Relaxed structures: P-6m2 NbN(10-11) on P63mc BeO(10-10)

6 cells of NbN(10-11) on 6 of BeO(10-10), with [10-1-2] along [1-210]; the film is strained by +4.9% and −1.3% in the plane and −1.0% along its normal. The learned potential PET-MAD placed the film on the substrate, for up to three pairs of terminations. DFT then relaxed up to 6 Å on each side of the interface, with the rest of the substrate held and the rest of the film rigid, and the same atoms of each slab alone.

The interface (84 Be, 42 N, 42 Nb and 84 O atoms), relaxed in r2SCAN+rVV10:
252
Lattice="8.0661 0 0 0 8.7324 0 0 0 43.2" pbc="T T F"
O 2.688 2.743 7.462
O 5.376 2.743 7.462
O 8.065 2.743 7.462
O 2.688 7.109 7.462
O 5.376 7.109 7.462
O 8.065 7.109 7.462
Be 2.687 4.226 7.685
Be 5.376 4.226 7.685
Be 8.065 4.226 7.685
Be 2.687 8.592 7.685
Be 5.376 8.592 7.685
Be 8.065 8.592 7.685
Be 1.344 2.197 8.096
Be 4.032 2.197 8.096
Be 6.721 2.197 8.096
Be 1.344 6.563 8.096
Be 4.032 6.563 8.096
Be 6.721 6.563 8.096
O 1.342 0.538 8.162
O 4.031 0.538 8.162
O 6.72 0.538 8.162
O 1.342 4.905 8.162
O 4.031 4.905 8.162
O 6.72 4.905 8.162
O 1.343 2.722 9.754
O 4.032 2.722 9.754
O 6.721 2.722 9.754
Be 1.344 4.351 9.786
Be 4.033 4.351 9.786
Be 6.722 4.351 9.786
O 1.343 7.088 9.754
O 4.032 7.088 9.754
O 6.721 7.088 9.754
Be 1.344 8.717 9.786
Be 4.033 8.717 9.786
Be 6.722 8.717 9.786
O 0 0.537 10.513
O 2.689 0.537 10.513
O 5.377 0.537 10.513
Be 0 2.193 10.506
Be 2.688 2.193 10.506
Be 5.377 2.193 10.506
O 0 4.903 10.513
O 2.689 4.903 10.513
O 5.377 4.903 10.513
Be 0 6.559 10.506
Be 2.688 6.559 10.506
Be 5.377 6.559 10.506
Be 0 0 12.067
Be 2.689 0 12.067
Be 5.377 0 12.067
O 0 2.716 12.067
O 2.689 2.716 12.067
O 5.377 2.716 12.067
Be 0 4.366 12.067
Be 2.689 4.366 12.067
Be 5.377 4.366 12.067
O 0 7.082 12.067
O 2.689 7.082 12.067
O 5.377 7.082 12.067
O 1.344 0.533 12.844
O 4.033 0.533 12.844
O 6.722 0.533 12.844
Be 1.344 2.183 12.844
Be 4.033 2.183 12.844
Be 6.722 2.183 12.844
O 1.344 4.899 12.844
O 4.033 4.899 12.844
O 6.722 4.899 12.844
Be 1.344 6.549 12.844
Be 4.033 6.549 12.844
Be 6.722 6.549 12.844
Be 1.344 0 14.396
Be 4.033 0 14.396
Be 6.722 0 14.396
O 1.344 2.716 14.396
O 4.033 2.716 14.396
O 6.722 2.716 14.396
Be 1.344 4.366 14.396
Be 4.033 4.366 14.396
Be 6.722 4.366 14.396
O 1.344 7.082 14.396
O 4.033 7.082 14.396
O 6.722 7.082 14.396
O 0 0.533 15.172
O 2.689 0.533 15.172
O 5.377 0.533 15.172
Be 0 2.183 15.172
Be 2.689 2.183 15.172
Be 5.377 2.183 15.172
O 0 4.899 15.172
O 2.689 4.899 15.172
O 5.377 4.899 15.172
Be 0 6.549 15.172
Be 2.689 6.549 15.172
Be 5.377 6.549 15.172
Be 0 0 16.724
Be 2.689 0 16.724
Be 5.377 0 16.724
O 0 2.716 16.724
O 2.689 2.716 16.724
O 5.377 2.716 16.724
Be 0 4.366 16.724
Be 2.689 4.366 16.724
Be 5.377 4.366 16.724
O 0 7.082 16.724
O 2.689 7.082 16.724
O 5.377 7.082 16.724
O 1.344 0.533 17.501
O 4.033 0.533 17.501
O 6.722 0.533 17.501
Be 1.344 2.183 17.501
Be 4.033 2.183 17.501
Be 6.722 2.183 17.501
O 1.344 4.899 17.501
O 4.033 4.899 17.501
O 6.722 4.899 17.501
Be 1.344 6.549 17.501
Be 4.033 6.549 17.501
Be 6.722 6.549 17.501
Be 1.346 0.004 19.049
O 1.344 2.721 19.043
O 1.333 7.085 19.043
Be 6.716 0 19.061
O 4.04 2.713 19.052
O 6.708 2.716 19.06
Be 1.345 4.374 19.051
Be 4.034 4.367 19.067
Be 6.701 4.368 19.064
O 4.045 7.076 19.061
O 6.717 7.079 19.065
Be 4.049 8.73 19.064
O 2.705 0.539 19.794
O 8.054 0.527 19.809
Be 2.701 2.181 19.791
Be 5.367 2.175 19.843
Be 8.059 2.164 19.784
O 2.693 4.9 19.829
O 8.055 4.91 19.794
Be 2.68 6.536 19.78
Be 5.388 6.536 19.849
Be 8.058 6.55 19.818
O 5.396 0.529 19.868
O 5.357 4.893 19.872
O 0.009 2.722 21.334
Be 0.005 4.356 21.341
O 2.64 7.084 21.315
Be 0.027 0.041 21.419
O 2.702 2.738 21.356
O 5.331 2.712 21.437
Be 2.655 4.388 21.444
O 0.007 7.105 21.446
O 5.415 7.074 21.433
Be 2.659 8.727 21.366
Be 5.347 4.368 21.502
Be 5.443 8.723 21.489
Be 1.372 2.118 21.912
O 1.36 0.606 22.019
Be 1.348 6.433 22.009
Be 3.99 6.608 22.021
O 4.039 0.462 22.111
Be 3.976 2.036 22.133
Be 6.712 2.209 22.07
O 6.751 4.846 22.11
O 1.294 4.901 22.089
Be 6.745 6.409 22.174
O 6.805 0.608 22.266
O 3.967 4.982 22.271
Nb 3.707 0.27 24.297
Nb 7.62 4.66 24.251
Nb 7.661 1.675 24.4
Nb 3.724 3.218 24.43
Nb 3.715 6.032 24.422
Nb 7.689 7.558 24.419
N 1.398 0.243 24.748
N 5.43 1.726 24.748
N 1.298 3.135 24.669
N 1.315 6.124 24.689
N 5.406 7.535 24.739
N 5.427 4.627 24.751
Nb 5.863 0.261 26.242
Nb 1.856 1.713 26.203
Nb 5.899 3.171 26.245
Nb 1.806 4.625 26.187
Nb 5.891 6.084 26.246
Nb 1.866 7.543 26.217
N 3.596 0.261 26.515
N 7.608 1.719 26.537
N 3.573 3.151 26.534
N 7.63 4.626 26.495
N 3.578 6.098 26.548
N 7.608 7.53 26.533
Nb 0.052 0.263 28.12
Nb 4.074 1.711 28.128
Nb 0.055 3.179 28.119
Nb 4.069 4.628 28.117
Nb 0.054 6.077 28.119
Nb 4.077 7.544 28.133
N 5.79 0.262 28.443
N 1.759 1.717 28.425
N 5.787 3.175 28.437
N 1.76 4.628 28.418
N 5.787 6.081 28.437
N 1.76 7.54 28.43
Nb 2.277 0.263 30.008
Nb 6.31 1.718 30.008
Nb 2.277 3.174 30.008
Nb 6.31 4.629 30.008
Nb 2.277 6.085 30.008
Nb 6.31 7.54 30.008
N 8.022 0.263 30.321
N 3.989 1.718 30.321
N 8.022 3.173 30.321
N 3.989 4.629 30.321
N 8.022 6.084 30.321
N 3.989 7.54 30.321
Nb 4.516 0.262 31.9
Nb 0.483 1.718 31.9
Nb 4.516 3.173 31.9
Nb 0.483 4.629 31.9
Nb 4.516 6.084 31.9
Nb 0.483 7.539 31.9
N 2.178 0.263 32.204
N 6.211 1.718 32.204
N 2.178 3.174 32.204
N 6.211 4.629 32.204
N 2.178 6.085 32.204
N 6.211 7.54 32.204
Nb 6.732 0.263 33.807
Nb 2.699 1.718 33.807
Nb 6.732 3.174 33.807
Nb 2.699 4.629 33.807
Nb 6.732 6.085 33.807
Nb 2.699 7.54 33.807
N 4.418 0.262 34.103
N 0.385 1.718 34.103
N 4.418 3.173 34.103
N 0.385 4.628 34.103
N 4.418 6.084 34.103
N 0.385 7.539 34.103
Nb 0.99 0.266 35.657
Nb 5.023 1.722 35.657
Nb 0.99 3.177 35.657
Nb 5.023 4.633 35.657
Nb 0.99 6.088 35.657
Nb 5.023 7.543 35.657
N 6.501 0.262 35.905
N 2.468 1.718 35.905
N 6.501 3.173 35.905
N 2.468 4.629 35.905
N 6.501 6.084 35.905
N 2.468 7.539 35.905

The strained slab of P-6m2 NbN(10-11) alone (42 N and 42 Nb atoms), relaxed in r2SCAN+rVV10:
84
Lattice="8.0661 0 0 0 8.7324 0 0 0 25.6" pbc="T T F"
Nb 3.99 0.901 7.03
Nb 8.023 2.356 7.03
Nb 3.99 3.812 7.03
Nb 8.023 5.267 7.03
Nb 3.989 6.723 7.03
Nb 8.023 8.178 7.03
N 1.68 0.901 7.355
N 5.713 2.356 7.355
N 1.68 3.812 7.355
N 5.713 5.267 7.355
N 1.68 6.723 7.355
N 5.713 8.178 7.355
Nb 6.207 0.901 8.865
Nb 2.174 2.356 8.865
Nb 6.207 3.812 8.865
Nb 2.174 5.267 8.865
Nb 6.207 6.723 8.865
Nb 2.174 8.178 8.865
N 3.903 0.901 9.147
N 7.936 2.356 9.147
N 3.903 3.812 9.147
N 7.936 5.267 9.147
N 3.903 6.723 9.147
N 7.936 8.178 9.147
Nb 0.366 0.901 10.76
Nb 4.399 2.357 10.76
Nb 0.366 3.812 10.76
Nb 4.399 5.267 10.76
Nb 0.366 6.723 10.76
Nb 4.399 8.178 10.76
N 6.109 0.901 11.067
N 2.076 2.357 11.067
N 6.109 3.812 11.067
N 2.076 5.268 11.067
N 6.109 6.723 11.067
N 2.076 8.178 11.067
Nb 2.599 0.901 12.644
Nb 6.632 2.357 12.644
Nb 2.599 3.812 12.644
Nb 6.632 5.268 12.644
Nb 2.599 6.723 12.644
Nb 6.632 8.178 12.644
N 0.278 0.901 12.957
N 4.311 2.357 12.957
N 0.278 3.812 12.957
N 4.311 5.267 12.957
N 0.278 6.723 12.957
N 4.311 8.178 12.957
Nb 4.838 0.901 14.536
Nb 0.805 2.356 14.536
Nb 4.838 3.812 14.536
Nb 0.805 5.267 14.536
Nb 4.838 6.723 14.536
Nb 0.805 8.178 14.536
N 2.5 0.901 14.84
N 6.533 2.357 14.84
N 2.5 3.812 14.84
N 6.533 5.268 14.84
N 2.5 6.723 14.84
N 6.533 8.178 14.84
Nb 7.055 0.902 16.442
Nb 3.022 2.357 16.442
Nb 7.055 3.812 16.442
Nb 3.022 5.268 16.442
Nb 7.055 6.723 16.442
Nb 3.022 8.179 16.442
N 4.74 0.901 16.739
N 0.707 2.356 16.739
N 4.74 3.812 16.739
N 0.707 5.267 16.739
N 4.74 6.722 16.739
N 0.707 8.178 16.739
Nb 1.312 0.905 18.293
Nb 5.345 2.36 18.293
Nb 1.312 3.816 18.293
Nb 5.345 5.271 18.293
Nb 1.312 6.727 18.293
Nb 5.345 8.182 18.293
N 6.823 0.901 18.541
N 2.79 2.356 18.541
N 6.823 3.812 18.541
N 2.79 5.267 18.541
N 6.823 6.723 18.541
N 2.79 8.178 18.541
